Relaxed structures: Fm-3m Au(111) on Fm-3m Cu(110)

5 cells of Au(111) on 4 of Cu(110), with [1-21] along [1-10]; the film is strained by +0.2% and −1.8% in the plane and +1.1% along its normal. The learned potential PET-MAD placed the film on the substrate, for up to three pairs of terminations. DFT then relaxed up to 6 Å on each side of the interface, with the rest of the substrate held and the rest of the film rigid, and the same atoms of each slab alone.

The interface (Au25Cu40), relaxed in r2SCAN+rVV10:
65
Lattice="-5.0479 0 0 -2.5239 -7.1388 0 0 0 36" pbc="T T F"
Cu -6.306 -5.356 6.58
Cu -3.782 -5.356 6.58
Cu -3.782 -1.787 6.58
Cu -1.258 -1.787 6.58
Cu -5.044 -3.571 7.715
Cu -2.52 -3.571 7.715
Cu -5.044 -0.002 7.715
Cu -2.52 -0.002 7.715
Cu -6.305 -5.354 9.012
Cu -3.781 -5.354 9.012
Cu -3.781 -1.784 9.012
Cu -1.257 -1.784 9.012
Cu -5.046 -3.57 10.247
Cu -2.523 -3.57 10.247
Cu -5.046 0 10.247
Cu -2.523 0 10.247
Cu -6.31 -5.354 11.486
Cu -3.786 -5.354 11.486
Cu -3.786 -1.785 11.486
Cu -1.262 -1.785 11.486
Cu -2.524 -7.138 12.763
Cu -5.049 -3.568 12.761
Cu -2.522 -3.569 12.762
Cu -2.524 0.001 12.765
Cu -6.309 -5.355 14.026
Cu -3.785 -5.354 14.016
Cu -3.785 -1.781 14.016
Cu -1.261 -1.78 14.026
Cu -7.57 -7.136 15.287
Cu -5.046 -7.137 15.291
Cu -5.048 -3.568 15.271
Cu -2.52 -3.565 15.273
Cu -3.783 -5.362 16.541
Cu -3.785 -1.769 16.543
Cu -6.307 -5.366 16.567
Cu -1.257 -1.767 16.567
Cu -5.025 -3.565 17.707
Cu -2.541 -3.567 17.708
Cu -2.522 -7.128 17.779
Cu -2.522 0 17.783
Au -6.311 -5.099 19.397
Au -1.267 -2.005 19.379
Au -3.789 -6.343 19.919
Au -3.784 -3.55 19.946
Au -3.798 -0.76 19.925
Au -5.548 -3.569 22.1
Au -5.502 -6.384 22.197
Au -2.944 -4.997 22.231
Au -2.948 -2.136 22.233
Au -0.461 -0.753 22.194
Au -7.168 -6.412 24.567
Au -4.644 -4.984 24.567
Au -2.12 -3.556 24.567
Au -4.644 -2.129 24.567
Au -2.12 -0.701 24.567
Au -3.798 -6.415 26.968
Au -6.322 -4.987 26.968
Au -3.798 -3.559 26.968
Au -1.274 -2.131 26.968
Au -3.798 -0.704 26.968
Au -5.477 -6.41 29.428
Au -2.953 -4.983 29.428
Au -5.477 -3.555 29.428
Au -2.953 -2.127 29.428
Au -0.429 -0.699 29.428

The strained slab of Fm-3m Au(111) alone (Au25), relaxed in r2SCAN+rVV10:
25
Lattice="-5.0479 0 0 -2.5239 -7.1388 0 0 0 23.04" pbc="T T F"
Au -3.806 -6.395 6.701
Au -6.33 -4.967 6.701
Au -3.806 -3.539 6.701
Au -1.282 -2.111 6.7
Au -3.806 -0.684 6.7
Au -5.481 -6.397 9.14
Au -2.957 -4.969 9.14
Au -5.48 -3.541 9.14
Au -2.956 -2.114 9.14
Au -0.432 -0.686 9.14
Au -7.156 -6.394 11.522
Au -4.632 -4.966 11.522
Au -2.108 -3.538 11.522
Au -4.632 -2.11 11.522
Au -2.108 -0.682 11.522
Au -3.787 -6.396 13.923
Au -6.311 -4.968 13.923
Au -3.787 -3.541 13.923
Au -1.263 -2.113 13.923
Au -3.787 -0.685 13.923
Au -5.466 -6.392 16.383
Au -2.942 -4.964 16.383
Au -5.466 -3.536 16.383
Au -2.942 -2.109 16.383
Au -0.418 -0.681 16.383
